Relaxed structures from a DFT study of Se on O's site in Al2O3 (R-3c)

They can include metastable forms and reference structures, such as a clean host or a free molecule. Learned potentials proposed many of the starting structures, and made any amorphous part.

A periodic cell (Al76O113Se, charge +2), relaxed in HSE06:
190
Lattice="4.7596 10.9917 -4.3321 7.1393 -9.6178 -4.3321 -11.8989 -1.374 -4.3321" pbc="T T T"
O -1.621 0.17 -11.771
Al 0.074 0.037 -11.058
Al -2.342 1.441 -10.559
Al 2.394 1.383 -10.591
Al 0.016 -2.829 -10.489
O -3.09 -2.718 -9.857
O -0.857 -1.304 -9.818
O 4.029 -1.262 -9.758
O -3.219 -0.086 -9.834
O 1.435 -0.015 -9.751
O 6.24 0.018 -9.761
O 4.033 1.252 -9.757
O 1.651 2.854 -9.753
O -0.934 4.131 -9.759
O -3.137 5.384 -9.755
O -3.111 -5.356 -9.746
O -0.931 -4.162 -9.674
O 1.652 -2.873 -9.727
O -0.707 1.269 -9.706
O -3.112 2.868 -9.749
Al 7.241 -1.341 -8.976
Al -4.777 -5.459 -8.912
Al 0.023 -5.532 -8.882
Al 2.385 -1.38 -8.902
Al -4.752 2.743 -8.909
Al 4.763 2.738 -8.911
Al 0.005 2.775 -8.902
Al -2.415 6.86 -8.914
Al -2.398 -1.38 -8.709
Al -4.744 -8.198 -8.445
Al -2.345 -4.182 -8.383
Al 2.381 -4.132 -8.411
Al -4.816 -0.01 -8.421
Al 0.01 0.047 -8.392
Al 4.762 -0.013 -8.439
Al -2.383 4.125 -8.428
Al 2.385 4.109 -8.425
Al -4.782 8.24 -8.429
O 0.9 6.817 -7.675
O -3.837 -9.599 -7.595
O -1.654 -8.361 -7.582
O -6.397 -8.326 -7.578
O 0.737 -6.778 -7.576
O -4.031 -6.733 -7.593
O -6.223 -5.474 -7.592
O -1.447 -5.534 -7.566
O 3.299 -5.497 -7.578
O -4.024 -4.204 -7.616
O 0.734 -4.249 -7.578
O 5.477 -4.215 -7.596
O -1.676 -2.657 -7.569
O -6.439 -2.634 -7.599
O 3.093 -2.632 -7.584
O 7.882 -2.611 -7.603
O -3.861 -1.363 -7.575
O 0.887 -1.38 -7.612
O 5.678 -1.364 -7.592
O -6.439 -0.117 -7.588
O -1.647 -0.12 -7.569
O 3.096 -0.116 -7.597
O 7.86 -0.083 -7.556
O -4.021 1.458 -7.623
O 0.738 1.501 -7.579
O 5.472 1.484 -7.595
O -6.208 2.707 -7.587
O 3.305 2.742 -7.588
O -1.463 2.756 -7.598
O 8.081 2.752 -7.588
O -4.032 3.989 -7.584
O 0.725 4.01 -7.598
O 5.495 3.999 -7.581
O -1.671 5.611 -7.595
O 3.11 5.588 -7.586
O -3.864 6.859 -7.587
O -1.678 8.125 -7.6
O -4.057 9.723 -7.584
O -6.403 5.514 -7.519
O -6.423 8.09 -7.549
O 10.469 -1.478 -7.433
Al 9.523 -0.021 -6.886
Al -4.796 -2.75 -6.757
Al 4.746 -2.739 -6.756
Al -2.384 1.39 -6.753
Al 2.381 1.377 -6.752
Al 7.09 1.414 -6.767
Al -0.013 5.499 -6.763
Al -2.401 9.605 -6.754
Al -2.385 -6.884 -6.733
Al 2.389 -6.874 -6.736
Al -7.149 -6.835 -6.748
Al 0 -2.769 -6.745
Al 9.494 -2.843 -6.731
Al -7.154 1.357 -6.737
Al -4.726 5.467 -6.721
Al 4.755 5.486 -6.748
Al 2.325 -9.622 -6.327
Al -4.766 -5.5 -6.268
Al 0.005 -5.518 -6.25
Al 4.745 -5.472 -6.267
Al -7.178 -1.385 -6.271
Al 2.372 -1.37 -6.264
Al 7.062 -1.362 -6.296
Al -9.505 2.734 -6.263
Al -4.769 2.738 -6.263
Al 4.745 2.746 -6.268
Al 0 2.766 -6.269
Al 2.358 6.838 -6.291
Al -2.376 6.869 -6.26
Al 7.113 6.873 -6.264
Al -2.399 -1.377 -6.193
O 1.538 8.294 -5.681
O -5.526 -1.502 -5.451
O -0.936 1.394 -5.467
O 4.281 -9.736 -5.425
O 1.68 -8.16 -5.412
O 6.421 -7.999 -5.447
O -0.917 -6.887 -5.412
O 3.842 -6.863 -5.415
O -3.107 -5.625 -5.447
O 1.652 -5.623 -5.412
O 6.407 -5.543 -5.434
O -5.52 -4.016 -5.449
O -0.724 -4.029 -5.447
O 4.018 -3.997 -5.418
O -8.107 -2.761 -5.425
O -3.325 -2.753 -5.426
O 1.45 -2.746 -5.421
O 6.208 -2.725 -5.427
O -0.733 -1.5 -5.443
O 4.015 -1.482 -5.425
O -10.247 -1.448 -5.443
O -7.876 0.108 -5.42
O -3.141 0.118 -5.444
O 1.635 0.116 -5.436
O 6.396 0.13 -5.413
O -10.435 1.403 -5.42
O -5.691 1.368 -5.429
O 3.83 1.372 -5.428
O -7.864 2.627 -5.414
O -3.124 2.635 -5.425
O 1.653 2.645 -5.434
O 6.431 2.624 -5.432
O -5.48 4.217 -5.405
O -0.737 4.242 -5.432
O 4.027 4.22 -5.416
O -3.307 5.496 -5.419
O 1.448 5.486 -5.436
O 6.205 5.489 -5.412
O 4.008 6.743 -5.391
O -0.733 6.764 -5.43
O 6.326 8.359 -5.395
Se 3.497 9.88 -5.237
Al -2.383 -4.157 -4.615
Al 2.374 -4.128 -4.578
Al -9.517 0.016 -4.574
Al -4.8 -0.011 -4.632
Al -0.034 0.012 -4.649
Al 4.735 -0.004 -4.581
Al -2.378 4.131 -4.583
Al 2.357 4.123 -4.587
Al 4.789 -8.179 -4.541
Al 4.801 8.041 -4.39
Al 2.383 -6.866 -4.092
Al -4.813 -2.801 -4.134
Al 0.02 -2.75 -4.119
Al 4.731 -2.741 -4.101
Al -7.151 1.371 -4.094
Al -2.404 1.404 -4.121
Al 2.384 1.393 -4.124
Al 4.757 5.406 -4.094
Al -0.017 5.533 -4.124
O -1.641 -2.921 -3.363
O -1.49 0.016 -3.394
O 3.101 -5.378 -3.252
O 0.911 -4.123 -3.25
O -4.119 -1.25 -3.341
O 0.705 -1.22 -3.261
O -6.245 -0.006 -3.267
O 3.275 0.005 -3.264
O 0.719 1.362 -3.314
O -1.664 2.886 -3.273
O 3.101 2.859 -3.256
O 0.923 4.171 -3.261
O 3.077 -2.854 -3.245
O -4.035 1.242 -3.235
O 3.118 5.353 -3.243
Al -2.488 -1.489 -2.743
Al 2.351 -1.364 -2.42
Al -0.023 2.859 -2.429
Al 0.108 0.237 -2.066

A periodic cell (Al76O113Se, charge +3, net moment 1 μB), relaxed in HSE06:
190
Lattice="4.7596 10.9917 -4.3321 7.1393 -9.6178 -4.3321 -11.8989 -1.374 -4.3321" pbc="T T T"
Al 0.03 -0.036 -11.069
Al -0.001 -2.766 -10.601
Al 2.334 1.378 -10.634
Al -2.175 1.414 -10.424
O -0.911 -4.141 -9.76
O 1.636 -2.883 -9.759
O -0.718 -1.261 -9.759
O 3.979 -1.28 -9.789
O 1.464 -0.019 -9.767
O 3.982 1.261 -9.835
O 1.656 2.871 -9.757
O -3.108 5.381 -9.753
O -3.106 -5.397 -9.742
O -3.044 -2.885 -9.714
O 6.207 0.021 -9.691
O -0.612 1.272 -9.701
O -3.085 2.872 -9.718
O -0.918 4.111 -9.743
O -3.182 0.088 -9.583
Al 7.176 -1.429 -8.958
Al 4.672 2.749 -8.975
Al -4.751 -5.538 -8.876
Al 0.009 -5.503 -8.924
Al -2.312 -1.413 -8.856
Al 2.312 -1.417 -8.92
Al 0.045 2.779 -8.863
Al -2.381 6.872 -8.915
Al -4.723 2.863 -8.814
Al 4.531 -0.029 -8.602
Al -4.728 -8.243 -8.421
Al -2.367 -4.147 -8.409
Al 2.379 -4.13 -8.424
Al -4.684 -0.03 -8.392
Al 0.026 0.008 -8.398
Al 9.542 -0.007 -8.419
Al -2.341 4.143 -8.402
Al 2.354 4.164 -8.434
Al -4.763 8.231 -8.444
O 5.175 1.438 -7.656
O -3.858 -9.632 -7.588
O -6.463 -8.397 -7.567
O -1.665 -8.359 -7.608
O -4.038 -6.77 -7.572
O 0.725 -6.765 -7.59
O -6.22 -5.508 -7.572
O -1.456 -5.508 -7.59
O 3.309 -5.498 -7.571
O -4.031 -4.245 -7.581
O 0.724 -4.235 -7.596
O 5.48 -4.212 -7.566
O -1.641 -2.65 -7.571
O 7.863 -2.706 -7.551
O -6.403 -2.636 -7.577
O 3.108 -2.632 -7.591
O -3.814 -1.398 -7.575
O 0.905 -1.39 -7.589
O 10.448 -1.386 -7.585
O 5.669 -1.229 -7.554
O 7.932 -0.31 -7.589
O -6.37 -0.091 -7.644
O -1.626 -0.117 -7.556
O 3.029 -0.124 -7.611
O -4.036 1.503 -7.574
O 0.725 1.496 -7.56
O -6.201 2.748 -7.606
O -1.451 2.75 -7.57
O 3.228 2.783 -7.598
O -4.003 4.029 -7.561
O 0.722 4.025 -7.573
O 5.433 4.017 -7.613
O -6.406 5.602 -7.589
O -1.641 5.622 -7.575
O 3.107 5.621 -7.585
O -3.836 6.866 -7.593
O 0.921 6.877 -7.572
O -6.418 8.123 -7.599
O -1.648 8.14 -7.579
O -4.048 9.727 -7.626
O 10.186 1.527 -7.542
Al 6.459 0.449 -7.113
Se 7.512 2.477 -6.949
Al 2.37 -6.869 -6.805
Al -7.125 1.371 -6.757
Al -2.404 9.627 -6.832
Al -7.154 -6.856 -6.733
Al -2.381 -6.876 -6.747
Al -4.75 -2.762 -6.723
Al -0.001 -2.753 -6.738
Al 9.574 -2.792 -6.747
Al 4.731 -2.74 -6.718
Al -2.37 1.376 -6.724
Al 2.345 1.37 -6.737
Al -4.76 5.501 -6.737
Al 0.003 5.504 -6.73
Al 4.747 5.538 -6.733
Al 2.369 -9.609 -6.251
Al -0.028 -5.473 -6.294
Al 2.369 -1.364 -6.268
Al -9.509 2.732 -6.254
Al 4.606 2.794 -6.314
Al -2.392 6.858 -6.273
Al 2.379 6.863 -6.269
Al 7.136 6.887 -6.258
Al -4.762 -5.496 -6.241
Al 4.761 -5.487 -6.248
Al 7.273 -1.598 -6.155
Al -7.128 -1.386 -6.247
Al -2.372 -1.373 -6.229
Al -4.749 2.739 -6.221
Al -0.004 2.753 -6.234
O 1.637 -5.541 -5.471
O 6.461 2.785 -5.522
O 1.623 -8.115 -5.38
O 6.469 -8.138 -5.431
O -0.934 -6.851 -5.438
O 3.809 -6.89 -5.354
O -3.112 -5.598 -5.415
O 6.401 -5.633 -5.391
O -5.487 -4.008 -5.411
O -0.731 -4.002 -5.423
O 4.026 -4.005 -5.408
O -8.059 -2.753 -5.425
O 6.208 -2.794 -5.397
O -3.304 -2.742 -5.403
O 1.452 -2.725 -5.425
O -10.242 -1.491 -5.436
O -5.481 -1.482 -5.413
O -0.727 -1.48 -5.404
O 4.035 -1.482 -5.424
O 6.431 0.04 -5.402
O -7.85 0.107 -5.438
O -3.108 0.114 -5.407
O 1.659 0.117 -5.417
O -10.434 1.371 -5.418
O -5.677 1.369 -5.417
O -0.924 1.379 -5.397
O 3.853 1.381 -5.429
O -7.855 2.63 -5.43
O -3.104 2.634 -5.397
O 1.656 2.64 -5.409
O -5.479 4.223 -5.414
O -0.733 4.237 -5.399
O 4.023 4.25 -5.422
O -3.306 5.498 -5.409
O 1.449 5.503 -5.409
O 6.222 5.512 -5.419
O -0.75 6.759 -5.399
O 4.029 6.763 -5.421
O 1.665 8.364 -5.439
O 6.405 8.362 -5.426
O 3.819 9.641 -5.403
O 3.97 -9.667 -5.283
Al 4.894 -8.218 -4.663
Al -2.378 -4.112 -4.578
Al 2.378 -4.048 -4.582
Al -9.507 -0.011 -4.607
Al -4.756 0.001 -4.573
Al 0.007 0.004 -4.579
Al -2.385 4.127 -4.568
Al 2.371 4.126 -4.566
Al 4.762 8.242 -4.581
Al 4.742 -0.009 -4.538
Al 2.246 -6.679 -4.235
Al 4.766 -2.755 -4.068
Al -4.754 -2.747 -4.083
Al -0.007 -2.738 -4.1
Al -7.149 1.376 -4.112
Al -2.373 1.376 -4.083
Al 2.378 1.382 -4.089
Al -0.009 5.458 -4.081
Al 4.76 5.501 -4.095
O 3.087 -5.384 -3.257
O 0.925 -4.114 -3.264
O -1.645 -2.861 -3.255
O 3.11 -2.852 -3.254
O 0.729 -1.261 -3.253
O 3.319 0.009 -3.255
O 0.731 1.257 -3.258
O 3.12 2.856 -3.256
O 3.12 5.366 -3.258
O -4.032 -1.25 -3.217
O -6.214 0.01 -3.249
O -1.471 0.004 -3.22
O -4.028 1.26 -3.228
O -1.658 2.864 -3.219
O 0.928 4.108 -3.245
Al -2.367 -1.397 -2.426
Al 2.385 -1.364 -2.414
Al 0.016 2.744 -2.417
Al 0.022 -0.019 -1.95

A periodic cell (Al76O113Se, charge +1, net moment 1 μB), relaxed in HSE06:
190
Lattice="4.7596 10.9917 -4.3321 7.1393 -9.6178 -4.3321 -11.8989 -1.374 -4.3321" pbc="T T T"
Al 0.062 -0.039 -11.073
Al 0 -2.763 -10.591
Al 2.381 1.373 -10.595
Al -2.24 1.256 -10.468
O -0.924 -4.135 -9.759
O 1.652 -2.867 -9.762
O 1.473 -0.015 -9.755
O 4.019 1.255 -9.75
O -3.116 2.786 -9.797
O -3.114 5.348 -9.761
O -3.108 -5.401 -9.743
O -3.104 -2.896 -9.729
O -0.719 -1.277 -9.735
O 4.028 -1.267 -9.748
O -3.311 -0.067 -9.669
O 6.214 0.021 -9.724
O -0.657 1.246 -9.707
O 1.654 2.858 -9.745
O -0.933 4.094 -9.75
Al -4.756 -5.523 -8.896
Al 0.003 -5.498 -8.931
Al -2.366 -1.419 -8.873
Al 2.37 -1.389 -8.913
Al 7.126 -1.377 -8.895
Al -4.775 2.716 -8.902
Al 4.702 2.744 -8.913
Al 0.021 2.756 -8.882
Al -2.383 6.85 -8.909
Al -4.698 -8.235 -8.424
Al -2.391 -4.141 -8.42
Al 2.367 -4.114 -8.448
Al 0.009 -0.011 -8.405
Al 4.717 -0.03 -8.437
Al 9.522 0.011 -8.388
Al -2.373 4.119 -8.426
Al 2.367 4.137 -8.42
Al -4.748 8.23 -8.428
Al -4.743 -0.027 -8.336
O -3.818 -9.629 -7.582
O -6.352 -8.356 -7.617
O -1.647 -8.359 -7.578
O -4.019 -6.759 -7.576
O 0.727 -6.741 -7.607
O -6.221 -5.519 -7.581
O -1.468 -5.503 -7.589
O 3.301 -5.479 -7.627
O -4.041 -4.249 -7.574
O 0.705 -4.216 -7.616
O 5.482 -4.229 -7.589
O -1.661 -2.651 -7.574
O 7.87 -2.671 -7.57
O 3.095 -2.638 -7.591
O 0.915 -1.379 -7.585
O 5.672 -1.387 -7.572
O 10.442 -1.38 -7.576
O -6.412 -0.14 -7.554
O -1.647 -0.124 -7.567
O 3.082 -0.124 -7.584
O -4.029 1.477 -7.572
O 0.727 1.484 -7.568
O -6.216 2.733 -7.585
O -1.464 2.738 -7.59
O 3.27 2.749 -7.579
Se 7.838 2.742 -7.584
O -4.029 3.989 -7.607
O 0.72 4.011 -7.578
O 5.373 4.066 -7.626
O -6.41 5.594 -7.593
O -1.651 5.602 -7.587
O 3.077 5.624 -7.577
O -3.833 6.855 -7.594
O 0.909 6.878 -7.564
O -6.393 8.106 -7.587
O -1.654 8.129 -7.571
O -4.025 9.72 -7.586
O -6.429 -2.663 -7.545
O -3.841 -1.403 -7.535
O 7.848 -0.182 -7.53
O 5.374 1.427 -7.533
O 10.307 1.465 -7.543
Al -7.14 -6.903 -6.768
Al 2.395 -6.854 -6.824
Al -4.756 5.483 -6.759
Al -2.38 -6.876 -6.732
Al -4.769 -2.775 -6.714
Al 9.536 -2.767 -6.738
Al -0.01 -2.741 -6.746
Al 4.734 -2.748 -6.742
Al -7.142 1.361 -6.736
Al -2.373 1.366 -6.732
Al 2.366 1.366 -6.733
Al -0.006 5.497 -6.736
Al 4.712 5.526 -6.726
Al -2.38 9.617 -6.744
Al 6.892 1.058 -6.573
Al 2.362 -9.595 -6.26
Al -4.77 -5.51 -6.25
Al -0.048 -5.466 -6.306
Al 4.774 -5.466 -6.29
Al 2.37 -1.359 -6.27
Al -9.511 2.74 -6.257
Al -4.759 2.74 -6.26
Al -2.381 6.868 -6.263
Al 7.129 6.862 -6.265
Al 7.158 -1.503 -6.236
Al -7.138 -1.389 -6.229
Al -2.393 -1.383 -6.236
Al -0.001 2.746 -6.249
Al 4.703 2.75 -6.245
Al 2.355 6.883 -6.246
O 1.585 -8.068 -5.464
O 6.484 -8.132 -5.454
O 3.829 -6.816 -5.494
O 1.616 -5.466 -5.512
O 4.025 -9.671 -5.369
O -0.939 -6.855 -5.43
O -3.123 -5.61 -5.407
O 6.422 -5.619 -5.429
O -5.494 -4.026 -5.406
O -0.749 -3.999 -5.42
O 4.025 -3.994 -5.432
O -8.065 -2.764 -5.408
O -3.313 -2.754 -5.392
O 6.206 -2.795 -5.403
O 1.435 -2.708 -5.426
O -10.241 -1.498 -5.416
O -5.492 -1.497 -5.39
O -0.743 -1.483 -5.407
O 4.016 -1.495 -5.412
O -7.863 0.104 -5.408
O -3.111 0.109 -5.407
O 1.642 0.112 -5.418
O -10.42 1.371 -5.412
O -5.68 1.368 -5.415
O -0.926 1.373 -5.414
O 3.819 1.359 -5.395
O -7.863 2.629 -5.421
O -3.109 2.632 -5.422
O 1.647 2.638 -5.411
O 6.345 2.564 -5.364
O -5.488 4.231 -5.437
O -0.733 4.234 -5.421
O 4.013 4.238 -5.411
O -3.304 5.494 -5.437
O 1.449 5.499 -5.41
O 6.211 5.467 -5.437
O -0.734 6.759 -5.41
O 4.019 6.76 -5.414
O 6.407 8.344 -5.424
O 1.642 8.381 -5.394
O 3.829 9.628 -5.408
O 6.377 -0.039 -5.316
Al 4.897 -8.142 -4.698
Al -2.396 -4.123 -4.564
Al 2.388 -4.001 -4.593
Al -9.505 -0.014 -4.574
Al -4.761 -0.004 -4.569
Al -0.001 0.001 -4.579
Al -2.387 4.124 -4.594
Al 2.369 4.123 -4.568
Al 4.757 8.241 -4.574
Al 4.711 -0.032 -4.522
Al 2.131 -6.561 -4.253
Al 4.773 -2.761 -4.083
Al -4.766 -2.745 -4.072
Al -0.028 -2.741 -4.094
Al -7.142 1.376 -4.093
Al -2.374 1.374 -4.098
Al 2.375 1.376 -4.09
Al -0.005 5.485 -4.096
Al 4.759 5.484 -4.089
O 3.085 -5.325 -3.295
O 0.907 -4.112 -3.26
O 3.107 -2.841 -3.257
O -4.03 1.261 -3.257
O 0.733 1.256 -3.261
O -1.643 2.862 -3.264
O 0.927 4.117 -3.255
O -1.664 -2.855 -3.237
O -4.033 -1.251 -3.223
O 0.723 -1.265 -3.249
O -6.217 0.003 -3.244
O -1.464 0.004 -3.236
O 3.292 -0.003 -3.236
O 3.109 2.854 -3.247
O 3.112 5.374 -3.249
Al -2.378 -1.374 -2.398
Al 2.377 -1.377 -2.402
Al 0.015 2.75 -2.428
Al 0.022 -0.022 -1.946

A periodic cell (Al76O113Se), relaxed in HSE06:
190
Lattice="4.7596 10.9917 -4.3321 7.1393 -9.6178 -4.3321 -11.8989 -1.374 -4.3321" pbc="T T T"
Al -0.003 -0.013 -11.091
Al 0.012 -2.765 -10.611
Al -2.374 1.381 -10.598
Al 2.366 1.372 -10.587
O -3.115 -5.39 -9.758
O -0.912 -4.145 -9.775
O -3.085 -2.875 -9.78
O 1.655 -2.87 -9.754
O -0.71 -1.279 -9.797
O -3.3 0.003 -9.766
O 1.463 -0.013 -9.755
O -0.716 1.266 -9.771
O -3.104 2.868 -9.76
O -0.923 4.126 -9.758
O -3.114 5.387 -9.752
O 4.027 -1.269 -9.742
O 6.191 0.012 -9.716
O 4.001 1.256 -9.721
O 1.647 2.854 -9.746
Al -2.359 -1.368 -8.978
Al -4.765 -5.496 -8.905
Al 0.013 -5.488 -8.912
Al 2.387 -1.389 -8.907
Al 7.135 -1.37 -8.904
Al -4.757 2.747 -8.907
Al 4.743 2.743 -8.884
Al 0.005 2.751 -8.92
Al -2.396 6.872 -8.907
Al -2.381 -4.166 -8.466
Al 0.04 -0.008 -8.458
Al -4.764 -8.243 -8.42
Al 2.4 -4.13 -8.432
Al -4.736 -0.016 -8.418
Al 4.759 0.003 -8.403
Al 9.522 -0.002 -8.429
Al -2.384 4.144 -8.444
Al 2.38 4.11 -8.417
Al -4.768 8.235 -8.432
O -1.553 -2.727 -7.656
O -3.817 -1.479 -7.671
O -1.594 -0.148 -7.688
O -3.845 -9.625 -7.587
O -6.412 -8.353 -7.582
O -1.694 -8.351 -7.572
O -4.038 -6.763 -7.579
O 0.706 -6.749 -7.563
O -6.223 -5.496 -7.586
O -1.463 -5.506 -7.581
O 3.31 -5.485 -7.561
O -4.032 -4.256 -7.599
O 0.757 -4.259 -7.592
O 5.497 -4.221 -7.584
O -6.423 -2.645 -7.586
O 3.122 -2.64 -7.586
O 7.87 -2.635 -7.588
O 0.955 -1.386 -7.6
O 5.685 -1.374 -7.577
O 10.446 -1.382 -7.6
O -6.391 -0.122 -7.562
O 3.116 -0.116 -7.572
O 7.869 -0.111 -7.582
O -4.013 1.523 -7.637
O 0.746 1.489 -7.599
O 5.482 1.487 -7.566
O 10.246 1.486 -7.588
O -6.214 2.744 -7.571
O 3.303 2.747 -7.571
O 8.061 2.75 -7.576
O -1.424 2.789 -7.622
O -4.023 4.017 -7.588
O 0.74 4.015 -7.575
O 5.481 4.014 -7.565
O -6.406 5.602 -7.59
O -1.652 5.61 -7.582
O 3.106 5.605 -7.581
O -3.845 6.864 -7.587
O 0.919 6.858 -7.577
O -6.41 8.123 -7.599
O -1.675 8.126 -7.566
O -4.05 9.723 -7.578
Al -2.277 1.418 -6.877
Al -4.781 -2.777 -6.752
Al 0.107 -2.787 -6.754
Al 9.525 -2.749 -6.762
Al -7.141 -6.868 -6.745
Al -2.4 -6.868 -6.728
Al 2.359 -6.842 -6.705
Al 4.768 -2.745 -6.739
Al -7.141 1.374 -6.732
Al 2.384 1.369 -6.737
Al 7.137 1.376 -6.735
Al -4.757 5.487 -6.745
Al -0.002 5.497 -6.735
Al 4.757 5.497 -6.734
Al -2.423 9.599 -6.699
Al -2.242 -1.7 -6.393
Al -4.764 -5.503 -6.261
Al -0.015 -5.513 -6.254
Al -7.184 -1.393 -6.268
Al 2.401 -1.368 -6.257
Al 7.146 -1.376 -6.26
Al -9.524 2.75 -6.264
Al 0.043 2.769 -6.254
Al -2.379 6.87 -6.263
Al 2.376 6.876 -6.254
Al 7.134 6.868 -6.259
Al 2.375 -9.598 -6.187
Al 4.763 -5.485 -6.242
Al -4.734 2.734 -6.241
Al 4.764 2.748 -6.244
O -3.315 -2.875 -5.462
O -0.655 -1.543 -5.46
O 4.032 -9.727 -5.398
O 1.629 -8.125 -5.367
O 6.413 -8.123 -5.407
O -0.932 -6.879 -5.406
O 3.837 -6.855 -5.392
O -3.114 -5.634 -5.411
O 1.641 -5.609 -5.406
O 6.416 -5.601 -5.407
O -5.508 -4.034 -5.416
O -0.722 -4.027 -5.419
O 4.038 -4.007 -5.409
O -8.092 -2.762 -5.42
O 1.496 -2.769 -5.429
O 6.221 -2.746 -5.418
O -5.595 -1.558 -5.371
O -10.26 -1.493 -5.422
O 4.039 -1.485 -5.415
Se -3.186 -0.025 -5.416
O -7.892 0.109 -5.41
O 1.658 0.111 -5.418
O 6.414 0.11 -5.42
O -10.443 1.375 -5.414
O -5.766 1.406 -5.375
O -0.859 1.416 -5.441
O 3.845 1.371 -5.405
O 1.678 2.643 -5.415
O 6.411 2.631 -5.414
O -7.9 2.653 -5.404
O -3.095 2.707 -5.392
O -5.478 4.228 -5.417
O -0.715 4.247 -5.415
O 4.036 4.235 -5.409
O -3.299 5.513 -5.415
O 1.463 5.499 -5.412
O 6.217 5.495 -5.414
O -0.728 6.764 -5.418
O 4.029 6.756 -5.425
O 6.398 8.348 -5.427
O 1.648 8.356 -5.412
O 3.831 9.613 -5.419
Al 4.761 -8.236 -4.566
Al -2.379 -4.165 -4.562
Al 2.388 -4.131 -4.568
Al -9.54 -0.014 -4.573
Al -0.014 0.012 -4.595
Al 4.77 0 -4.575
Al 2.39 4.127 -4.571
Al -2.368 4.162 -4.576
Al 4.753 8.241 -4.587
Al -5.109 -0.044 -4.44
Al 2.37 -6.874 -4.072
Al -4.78 -2.78 -4.08
Al 0.001 -2.754 -4.101
Al 4.754 -2.751 -4.096
Al -7.232 1.439 -4.079
Al 2.381 1.374 -4.091
Al 0.01 5.501 -4.093
Al 4.768 5.488 -4.089
Al -2.388 1.481 -3.954
O 0.918 -4.123 -3.253
O 3.104 -2.863 -3.252
O -1.67 -2.848 -3.269
O 0.723 -1.265 -3.267
O 3.111 5.381 -3.258
O 3.102 -5.383 -3.246
O -4.134 -1.298 -3.161
O -6.345 0.038 -3.177
O -1.432 0.032 -3.195
O 3.298 -0.005 -3.25
O 0.738 1.27 -3.247
O -1.626 2.907 -3.211
O 3.114 2.859 -3.244
O 0.93 4.124 -3.249
O -4.087 1.292 -3.144
Al -2.407 -1.364 -2.414
Al 2.36 -1.384 -2.416
Al 0.025 2.752 -2.39
Al -0.008 0 -1.927
